Relaxed crystal structures

MgIn2Se2S2 (R-3m), relaxed in HSE06+D3:
{"group": "R-3m", "cell": {"a": 3.944, "c": 38.17}, "sites": [["Mg", "3a", 0, 0, 0], ["In", "6c", 0, 0, 0.2388], ["Se", "6c", 0, 0, 0.1274], ["S", "6c", 0, 0, 0.3007]]}

MgGa2Te2S2 (R-3m), relaxed in HSE06+D3:
{"group": "R-3m", "cell": {"a": 3.969, "c": 38.022}, "sites": [["Mg", "3a", 0, 0, 0], ["Ga", "6c", 0, 0, 0.2434], ["Te", "6c", 0, 0, 0.1232], ["S", "6c", 0, 0, 0.3008]]}

MgIn2Te2S2 (R-3m), relaxed in HSE06+D3:
{"group": "R-3m", "cell": {"a": 4.117, "c": 39.505}, "sites": [["Mg", "3a", 0, 0, 0], ["In", "6c", 0, 0, 0.2434], ["Te", "6c", 0, 0, 0.1263], ["S", "6c", 0, 0, 0.3033]]}

MgAl2Te2S2 (R-3m), relaxed in HSE06+D3:
{"group": "R-3m", "cell": {"a": 3.963, "c": 38.17}, "sites": [["Mg", "3a", 0, 0, 0], ["Al", "6c", 0, 0, 0.244], ["Te", "6c", 0, 0, 0.1226], ["S", "6c", 0, 0, 0.3005]]}
